Relaxed structures from a DFT study of the coincidence interface of IrAl(110) with O-terminated α-quartz SiO2(0001)

They can include metastable forms and reference structures, such as a clean host or a free molecule. Learned potentials proposed many of the starting structures, and made any amorphous part.

A slab (Al63Ir63O72Si30), relaxed in r2SCAN with the first 38 atoms held:
228
Lattice="0 8.4671 0 -14.9678 0 0 0 0 35.485" pbc="T T F"
Si -12.215 1.579 17.555
Si -9.733 5.807 17.609
Si -7.29 1.727 17.807
Si -14.732 5.739 17.775
Si -4.705 5.992 17.832
Si -2.179 1.705 17.85
O -13.592 0.952 18.041
O -0.993 4.904 18.37
O -10.976 5.304 18.47
O -8.476 5.984 18.649
O -5.91 1.82 18.682
O -3.346 6.147 18.712
O -8.473 1.478 18.89
O -11.264 1.665 18.888
O -3.3 1.253 18.978
O -0.937 1.65 18.95
O -5.817 5.534 18.977
O -13.712 5.914 19.049
Al -14.181 0.908 19.662
Al -2.096 5.154 19.693
Al -4.885 0.878 19.856
Al -7.585 5.045 19.869
Al -10.874 5.057 20.203
Al -10.784 0.637 20.276
Al -1.925 0.715 20.395
Al -7.863 0.76 20.429
Al -13.788 4.834 20.469
Al -4.857 4.988 20.517
Ir -12.205 2.905 20.581
Ir -0.476 2.998 20.644
Ir -9.199 3.079 20.629
Ir -9.213 7.127 20.587
Ir -12.468 7.272 20.636
Ir -6.293 2.949 20.657
Ir -3.297 3.081 20.675
Ir -3.395 7.19 20.655
Ir -6.241 7.305 20.651
Ir -0.278 7.27 20.65
Ir -9.111 1.786 6.481
Ir -11.949 6.008 6.535
Ir -8.487 6.066 6.548
Al -7.368 8.35 6.546
Ir -5.641 1.778 6.56
Al -10.383 4.059 6.556
Ir -5.676 5.804 6.607
Ir -14.837 1.829 6.695
Ir -11.841 1.816 6.72
Ir -2.695 6.327 6.742
Ir -2.839 1.735 6.856
Ir -1.332 3.975 6.885
Ir -3.903 4.066 7.038
Ir -14.757 6.103 6.995
Ir -13.417 8.254 6.996
Al -7.397 3.414 7.276
Al -10.252 7.68 7.308
Al -13.328 3.764 7.351
Al -4.525 7.924 7.369
Al -1.178 8.242 7.576
Al -7.154 5.839 8.519
Al -10.217 1.7 8.581
Al -4.555 1.769 8.667
Al -12.895 6.035 8.717
Al -1.074 2.29 8.91
Al -2.071 5.338 8.866
O -7.574 4.114 9.018
O -10.362 8.394 9.04
O -13.059 4.246 9.133
O -4.864 8.451 9.141
O -1.12 0.374 9.306
O -2.231 3.763 9.794
O -9.575 2.593 9.904
O -6.828 6.806 9.882
O -14.802 2.545 10.113
O -2.048 6.54 10.126
O -12.148 6.725 10.094
O -4.495 2.491 10.211
Si -8.486 3.672 10.352
Si -11.126 7.891 10.441
Si -5.834 7.941 10.395
Si -13.761 3.659 10.524
Si -1.378 7.897 10.64
O -6.689 0.732 10.936
Si -3.472 3.528 10.854
O -9.205 5.006 10.909
O -11.88 0.721 11.025
O -14.484 4.968 11.14
O -4.252 4.899 11.193
O -2.287 0.418 11.54
O -7.45 3.16 11.481
O -9.975 7.43 11.479
O -12.631 3.142 11.569
O -4.916 7.408 11.609
O -0.084 7.485 11.556
Si -6.935 1.777 12.142
Si -9.474 6.037 12.131
Si -12.069 1.777 12.238
O -2.776 2.963 12.193
Si -4.484 6.032 12.321
Si -14.57 6.107 12.277
Si -2.214 1.537 12.694
O -10.634 2.013 12.94
O -5.581 2.016 12.999
O -13.128 6.323 12.957
O -8.114 6.282 12.964
O -8.089 1.231 13.131
O -10.618 5.471 13.122
O -3.127 6.296 13.133
O -0.714 1.762 13.206
O -13.109 1.218 13.351
O -5.615 5.567 13.379
O -0.634 5.596 13.426
O -3.2 1.062 13.876
Si -9.481 1.435 13.918
Si -11.988 5.735 13.94
Si -7.066 5.727 14.056
Si -14.465 1.432 14.204
Si -2.039 5.782 14.195
Si -4.697 1.523 14.26
O -9.88 8.463 14.531
O -12.43 4.327 14.593
O -7.516 4.279 14.608
O -5.397 0.24 14.913
O -2.543 4.415 14.909
O -14.836 0.093 15.034
O -9.301 2.467 15.148
O -11.788 6.805 15.129
O -14.321 2.657 15.245
O -4.565 2.72 15.34
O -7.014 6.723 15.338
O -1.9 6.897 15.348
Si -10.801 7.917 15.746
Si -8.436 3.66 15.783
Si -13.293 3.759 15.835
Si -3.542 3.772 16
Si -6.224 7.933 16.042
Si -0.932 7.95 16.082
O -11.605 0.69 16.359
O -9.396 4.783 16.4
O -14.106 4.975 16.505
O -1.897 0.622 16.715
O -4.483 4.886 16.696
O -7.232 0.478 16.779
O -9.934 7.261 16.928
O -12.362 3.075 16.953
O -7.494 3.094 16.979
O -2.644 3.059 17.15
O -5.178 7.371 17.157
O -0.179 7.217 17.293
Al -13.789 2.814 22.527
Al -10.815 7.064 22.512
Ir -12.29 0.72 22.619
Ir -9.328 0.712 22.582
Ir -3.339 0.726 22.624
Ir -0.348 0.763 22.627
Al -10.786 2.844 22.571
Al -4.82 2.833 22.634
Al -7.813 2.852 22.614
Ir -12.308 4.951 22.582
Ir -9.326 4.965 22.621
Ir -6.338 4.963 22.633
Ir -0.327 4.954 22.619
Al -13.823 7.093 22.649
Al -7.811 7.063 22.607
Al -1.821 7.071 22.583
Ir -6.328 0.738 22.651
Al -1.851 2.864 22.664
Ir -3.319 4.986 22.672
Al -4.831 7.092 22.662
Al -13.799 0.745 24.679
Al -10.826 0.735 24.675
Al -7.824 0.736 24.688
Al -4.829 0.74 24.715
Al -1.838 0.744 24.685
Ir -9.32 2.836 24.709
Ir -0.326 2.849 24.728
Ir -12.31 2.858 24.696
Ir -6.328 2.855 24.74
Ir -3.337 2.856 24.745
Al -13.812 4.968 24.67
Al -10.805 4.971 24.672
Al -7.84 4.974 24.697
Al -4.831 4.977 24.701
Al -1.822 4.978 24.713
Ir -12.303 7.07 24.704
Ir -9.328 7.093 24.708
Ir -6.333 7.081 24.737
Ir -3.324 7.089 24.747
Ir -0.342 7.097 24.721
Ir -12.311 0.733 26.759
Ir -9.324 0.737 26.769
Ir -6.331 0.733 26.784
Ir -3.328 0.74 26.787
Ir -0.333 0.735 26.774
Al -13.802 2.856 26.848
Al -10.821 2.853 26.843
Ir -12.31 4.969 26.759
Ir -9.325 4.964 26.766
Ir -6.331 4.97 26.784
Ir -3.331 4.968 26.79
Ir -0.329 4.974 26.772
Al -13.804 7.089 26.844
Al -10.814 7.088 26.847
Al -7.825 2.854 26.861
Al -4.833 2.856 26.877
Al -1.827 2.856 26.863
Al -7.833 7.088 26.857
Al -4.827 7.089 26.869
Al -1.833 7.092 26.87
Ir -12.31 2.859 28.837
Ir -9.327 2.862 28.842
Ir -0.33 2.864 28.845
Ir -12.311 7.095 28.835
Ir -9.325 7.092 28.842
Ir -0.328 7.093 28.847
Ir -6.332 2.858 28.857
Ir -3.326 2.861 28.859
Ir -6.331 7.094 28.852
Ir -3.331 7.095 28.858
Al -13.804 0.745 29.04
Al -10.816 0.743 29.043
Al -7.834 0.742 29.048
Al -1.826 0.743 29.048
Al -13.798 4.976 29.043
Al -10.823 4.977 29.041
Al -7.829 4.976 29.048
Al -1.827 4.979 29.049
Al -4.829 0.745 29.05
Al -4.832 4.975 29.054

A slab (Al60Ir60O72Si30), relaxed in r2SCAN with the first 38 atoms held:
222
Lattice="0 8.4671 0 -14.9678 0 0 0 0 35.0368" pbc="T T F"
Si -12.215 1.579 15.01
Si -9.733 5.807 15.064
Si -14.732 5.739 15.23
Si -7.29 1.727 15.262
Si -2.179 1.705 15.306
Si -4.705 5.992 15.287
O -13.592 0.952 15.496
O -0.993 4.904 15.825
O -10.976 5.304 15.925
O -5.91 1.82 16.137
O -8.476 5.984 16.105
O -3.346 6.147 16.168
O -8.473 1.478 16.345
O -11.264 1.665 16.343
O -3.3 1.253 16.433
O -0.937 1.65 16.406
O -5.817 5.534 16.432
O -13.712 5.914 16.504
Al -14.181 0.908 17.117
Al -2.096 5.154 17.149
Al -4.885 0.878 17.312
Al -7.585 5.045 17.324
Al -10.784 0.637 17.731
Al -10.874 5.057 17.658
Al -1.925 0.715 17.85
Al -7.863 0.76 17.885
Al -13.788 4.834 17.924
Ir -12.205 2.905 18.037
Al -4.857 4.988 17.972
Ir -9.213 7.127 18.042
Ir -6.293 2.949 18.112
Ir -0.476 2.998 18.099
Ir -9.199 3.079 18.084
Ir -3.297 3.081 18.13
Ir -3.395 7.19 18.111
Ir -12.468 7.272 18.091
Ir -6.241 7.305 18.106
Ir -0.278 7.27 18.105
O -8.777 2.972 6.518
O -11.362 7.246 6.546
O -6.065 7.266 6.501
O -13.941 2.915 6.649
O -3.556 3.065 6.635
O -1.34 7.331 6.623
O -7.069 6.511 7.517
O -4.599 2.245 7.555
O -2.259 6.459 7.623
O -9.653 2.24 7.659
O -12.185 6.411 7.657
O -14.815 2.134 7.756
Si -8.682 3.488 8.047
Si -6.124 7.723 8.05
Si -11.272 7.682 8.101
Si -13.865 3.381 8.196
Si -3.712 3.446 8.199
Si -1.345 7.674 8.203
O -6.763 0.64 8.506
O -9.303 4.873 8.516
O -11.975 0.531 8.653
O -14.525 4.74 8.701
O -4.415 4.789 8.688
O -2.048 0.51 8.79
O -7.41 3.155 8.984
O -9.962 7.38 8.997
O -12.59 3.053 9.126
O -4.957 7.347 9.1
O -0.109 7.289 9.163
O -2.581 3.053 9.282
Si -6.919 1.763 9.646
Si -9.428 6.001 9.659
Si -12.033 1.679 9.782
Si -14.524 5.912 9.807
Si -4.469 5.966 9.783
Si -2.071 1.654 9.92
O -10.565 1.951 10.395
O -5.514 2.028 10.41
O -13.038 6.181 10.372
O -3.014 6.207 10.445
O -7.997 6.264 10.372
O -0.608 1.886 10.556
O -8.013 1.255 10.716
O -10.498 5.487 10.756
O -13.053 1.201 10.949
O -0.547 5.469 11.02
O -5.511 5.557 10.953
O -3.104 1.202 11.09
Si -9.444 1.415 11.434
Si -11.935 5.696 11.456
Si -7.005 5.729 11.535
Si -4.589 1.519 11.639
Si -2.017 5.739 11.632
Si -14.475 1.465 11.667
O -9.859 8.44 12.021
O -12.392 4.29 12.093
O -7.5 4.298 12.093
O -5.235 0.205 12.312
O -2.582 4.403 12.345
O -14.945 0.128 12.438
O -9.314 2.478 12.641
O -11.833 6.821 12.607
O -14.354 2.671 12.734
O -1.961 6.904 12.747
O -4.506 2.663 12.78
O -6.986 6.781 12.769
Si -10.815 7.914 13.219
Si -8.435 3.674 13.257
Si -13.298 3.752 13.316
Si -3.545 3.758 13.463
Si -0.989 7.941 13.51
Si -6.141 7.971 13.45
O -11.605 0.705 13.806
O -9.402 4.805 13.842
O -14.094 4.983 13.966
O -7.147 0.539 14.165
O -1.945 0.604 14.173
O -4.498 4.859 14.164
O -12.369 3.078 14.435
O -9.95 7.267 14.403
O -7.509 3.115 14.465
O -2.624 3.066 14.605
O -5.147 7.372 14.593
O -0.203 7.199 14.696
Ir -9.326 0.704 20.049
Al -13.787 2.804 19.973
Al -10.785 2.835 20.02
Al -10.814 7.056 19.959
Al -1.82 7.061 20.029
Ir -12.289 0.712 20.087
Ir -6.33 0.731 20.116
Ir -3.336 0.719 20.09
Ir -0.348 0.754 20.096
Al -7.812 2.846 20.062
Al -4.819 2.823 20.082
Al -1.849 2.857 20.113
Ir -12.308 4.943 20.05
Ir -0.324 4.947 20.086
Ir -9.327 4.958 20.088
Ir -6.334 4.956 20.098
Ir -3.319 4.978 20.138
Al -13.822 7.085 20.1
Al -7.81 7.052 20.055
Al -4.83 7.086 20.11
Al -13.798 0.735 22.134
Al -10.824 0.724 22.13
Al -7.824 0.725 22.142
Al -1.837 0.733 22.139
Al -13.809 4.956 22.125
Al -10.805 4.961 22.128
Al -7.839 4.964 22.15
Al -4.828 0.73 22.165
Ir -12.308 2.846 22.164
Ir -9.319 2.826 22.175
Ir -6.328 2.844 22.203
Ir -3.336 2.845 22.206
Ir -0.326 2.838 22.193
Al -4.831 4.967 22.154
Al -1.819 4.969 22.166
Ir -12.303 7.059 22.172
Ir -9.327 7.081 22.175
Ir -6.331 7.071 22.2
Ir -3.324 7.078 22.21
Ir -0.34 7.085 22.186
Ir -12.309 0.725 24.261
Ir -9.322 0.727 24.268
Ir -6.327 0.724 24.279
Ir -3.329 0.731 24.282
Ir -0.332 0.726 24.272
Al -13.801 2.846 24.287
Al -10.819 2.844 24.282
Al -7.824 2.843 24.297
Al -4.831 2.847 24.31
Al -1.827 2.846 24.298
Ir -12.309 4.959 24.261
Ir -9.321 4.956 24.266
Ir -6.329 4.961 24.28
Ir -3.329 4.959 24.284
Ir -0.33 4.965 24.271
Al -13.803 7.079 24.284
Al -10.813 7.078 24.286
Al -7.83 7.079 24.293
Al -4.826 7.079 24.303
Al -1.832 7.083 24.305
Ir -12.31 2.85 26.339
Ir -9.322 2.851 26.343
Ir -0.332 2.853 26.344
Ir -12.31 7.085 26.338
Ir -9.321 7.082 26.343
Ir -0.332 7.084 26.347
Al -13.807 0.735 26.426
Al -10.814 0.734 26.426
Al -7.824 0.734 26.432
Al -4.827 0.735 26.438
Al -1.83 0.735 26.434
Ir -6.327 2.85 26.353
Ir -3.328 2.851 26.355
Al -13.804 4.968 26.428
Al -10.817 4.967 26.426
Al -7.823 4.967 26.433
Al -4.828 4.968 26.438
Al -1.831 4.969 26.435
Ir -6.327 7.084 26.35
Ir -3.33 7.085 26.354
Ir -12.31 0.746 28.412
Ir -9.32 0.745 28.415
Ir -6.327 0.746 28.422
Ir -3.328 0.745 28.423
Ir -0.333 0.746 28.417
Ir -12.31 4.979 28.413
Ir -9.321 4.98 28.416
Ir -6.326 4.979 28.422
Ir -3.329 4.98 28.423
Ir -0.332 4.979 28.418
Al -13.804 2.86 28.634
Al -10.815 2.86 28.635
Al -7.827 2.86 28.636
Al -4.826 2.86 28.639
Al -1.83 2.861 28.637
Al -13.804 7.094 28.635
Al -10.817 7.094 28.634
Al -7.824 7.093 28.636
Al -4.829 7.094 28.639
Al -1.829 7.094 28.637

A slab (Al60Ir60O72Si30), relaxed in r2SCAN with the first 38 atoms held:
222
Lattice="0 8.4671 0 -14.9678 0 0 0 0 34.7578" pbc="T T F"
Si -12.215 1.579 14.731
Si -9.733 5.807 14.785
Si -7.29 1.727 14.983
Si -2.179 1.705 15.027
Si -14.732 5.739 14.951
Si -4.705 5.992 15.008
O -13.592 0.952 15.217
O -0.993 4.904 15.546
O -10.976 5.304 15.646
O -8.476 5.984 15.826
O -5.91 1.82 15.858
O -3.346 6.147 15.889
O -8.473 1.478 16.066
O -11.264 1.665 16.064
O -0.937 1.65 16.127
O -3.3 1.253 16.154
O -5.817 5.534 16.153
O -13.712 5.914 16.225
Al -14.181 0.908 16.838
Al -2.096 5.154 16.87
Al -4.885 0.878 17.033
Al -7.585 5.045 17.045
Al -10.874 5.057 17.379
Al -10.784 0.637 17.452
Al -1.925 0.715 17.571
Al -7.863 0.76 17.606
Al -13.788 4.834 17.645
Al -4.857 4.988 17.693
Ir -12.205 2.905 17.758
Ir -6.293 2.949 17.833
Ir -0.476 2.998 17.82
Ir -9.199 3.079 17.805
Ir -9.213 7.127 17.763
Ir -3.395 7.19 17.832
Ir -12.468 7.272 17.812
Ir -6.241 7.305 17.827
Ir -0.278 7.27 17.826
Ir -3.297 3.081 17.851
O -8.788 2.97 6.237
O -6.073 7.249 6.231
O -11.354 7.251 6.264
O -1.343 7.325 6.343
O -13.934 2.923 6.364
O -3.566 3.067 6.354
O -4.603 2.245 7.279
O -7.076 6.5 7.253
O -2.257 6.453 7.347
O -9.662 2.233 7.378
O -12.175 6.409 7.371
O -14.805 2.135 7.47
Si -8.691 3.481 7.768
Si -11.265 7.681 7.82
Si -6.13 7.714 7.778
Si -13.857 3.382 7.914
Si -3.712 3.446 7.918
Si -1.344 7.671 7.923
O -6.77 0.633 8.228
O -9.31 4.865 8.243
O -11.974 0.525 8.38
O -14.519 4.739 8.424
O -4.416 4.787 8.412
O -2.048 0.507 8.51
O -7.417 3.147 8.703
O -9.954 7.377 8.713
O -12.582 3.051 8.842
O -4.962 7.345 8.828
O -0.106 7.288 8.881
O -2.577 3.052 8.997
Si -6.922 1.757 9.367
Si -9.427 5.999 9.381
Si -12.03 1.678 9.502
Si -14.521 5.913 9.528
Si -4.468 5.963 9.507
Si -2.07 1.653 9.637
O -10.562 1.95 10.117
O -5.515 2.025 10.127
O -13.036 6.184 10.094
O -7.993 6.257 10.09
O -3.011 6.206 10.166
O -0.607 1.884 10.274
O -8.011 1.248 10.442
O -10.497 5.496 10.483
O -13.051 1.204 10.671
O -0.545 5.47 10.74
O -5.507 5.553 10.679
O -3.104 1.204 10.808
Si -9.444 1.412 11.157
Si -11.936 5.698 11.18
Si -7.003 5.726 11.257
Si -14.475 1.466 11.387
Si -4.589 1.52 11.356
Si -2.014 5.739 11.353
O -9.861 8.437 11.742
O -12.393 4.291 11.814
O -7.499 4.296 11.816
O -5.231 0.206 12.034
O -2.58 4.403 12.066
O -14.944 0.128 12.159
O -11.838 6.821 12.334
O -9.312 2.476 12.364
O -14.356 2.672 12.454
O -4.507 2.666 12.496
O -6.985 6.783 12.487
O -1.959 6.904 12.468
Si -10.816 7.913 12.941
Si -8.435 3.673 12.98
Si -13.299 3.752 13.037
Si -3.546 3.758 13.182
Si -0.988 7.942 13.232
Si -6.139 7.971 13.17
O -11.604 0.706 13.528
O -9.402 4.805 13.563
O -14.095 4.983 13.686
O -7.146 0.541 13.884
O -1.944 0.604 13.894
O -4.498 4.86 13.884
O -9.95 7.267 14.126
O -12.371 3.078 14.156
O -7.51 3.117 14.189
O -2.626 3.064 14.324
O -5.148 7.372 14.314
O -0.203 7.199 14.418
Al -13.787 2.804 19.694
Al -10.785 2.835 19.741
Al -10.814 7.056 19.68
Ir -12.289 0.712 19.807
Ir -9.326 0.704 19.77
Ir -6.329 0.731 19.837
Ir -3.336 0.719 19.811
Ir -0.348 0.754 19.817
Al -7.812 2.846 19.783
Al -4.819 2.823 19.803
Al -1.849 2.857 19.834
Ir -12.308 4.943 19.771
Ir -0.324 4.947 19.806
Ir -9.326 4.958 19.809
Ir -6.334 4.956 19.819
Al -13.822 7.086 19.821
Al -7.81 7.052 19.776
Al -4.83 7.086 19.831
Al -1.82 7.061 19.75
Ir -3.319 4.979 19.859
Al -13.809 4.956 21.846
Al -10.805 4.961 21.848
Al -13.798 0.735 21.855
Al -10.824 0.723 21.851
Al -7.824 0.725 21.863
Al -4.828 0.73 21.886
Al -1.837 0.733 21.86
Ir -12.308 2.846 21.885
Ir -9.319 2.825 21.896
Ir -6.328 2.844 21.924
Ir -3.336 2.845 21.927
Ir -0.326 2.838 21.914
Al -7.839 4.964 21.871
Al -4.831 4.967 21.875
Al -1.819 4.968 21.886
Ir -12.303 7.059 21.893
Ir -9.327 7.081 21.896
Ir -6.331 7.071 21.921
Ir -3.324 7.078 21.931
Ir -0.34 7.085 21.907
Ir -12.309 0.725 23.982
Ir -9.322 0.727 23.989
Ir -6.327 0.724 24
Ir -3.329 0.73 24.003
Ir -0.332 0.726 23.993
Al -13.801 2.846 24.008
Al -10.819 2.844 24.003
Al -7.824 2.843 24.018
Al -4.831 2.847 24.03
Al -1.827 2.845 24.019
Ir -12.309 4.959 23.982
Ir -9.321 4.955 23.986
Ir -6.329 4.96 24.001
Ir -3.329 4.959 24.005
Ir -0.33 4.964 23.992
Al -13.803 7.079 24.005
Al -10.813 7.078 24.007
Al -7.83 7.079 24.014
Al -4.826 7.078 24.024
Al -1.832 7.083 24.026
Al -13.807 0.734 26.147
Al -10.814 0.733 26.147
Ir -12.31 2.849 26.06
Ir -6.327 2.849 26.074
Ir -9.322 2.851 26.063
Ir -3.328 2.851 26.076
Ir -0.332 2.853 26.065
Al -13.804 4.967 26.149
Al -10.817 4.967 26.147
Ir -12.31 7.085 26.059
Ir -9.321 7.082 26.063
Ir -6.327 7.084 26.071
Ir -3.33 7.085 26.075
Ir -0.332 7.083 26.068
Al -7.824 0.733 26.153
Al -4.827 0.734 26.159
Al -1.83 0.735 26.155
Al -7.823 4.966 26.154
Al -4.828 4.967 26.159
Al -1.831 4.968 26.156
Ir -12.31 0.745 28.133
Ir -9.32 0.745 28.136
Ir -6.327 0.745 28.143
Ir -3.328 0.745 28.144
Ir -0.333 0.746 28.138
Ir -12.31 4.979 28.134
Ir -9.321 4.98 28.137
Ir -6.326 4.979 28.143
Ir -3.329 4.98 28.144
Ir -0.332 4.979 28.139
Al -13.804 2.86 28.355
Al -10.815 2.859 28.355
Al -7.827 2.86 28.358
Al -4.826 2.859 28.36
Al -1.83 2.86 28.358
Al -13.804 7.093 28.356
Al -10.817 7.094 28.355
Al -7.824 7.093 28.357
Al -4.829 7.094 28.36
Al -1.829 7.094 28.358
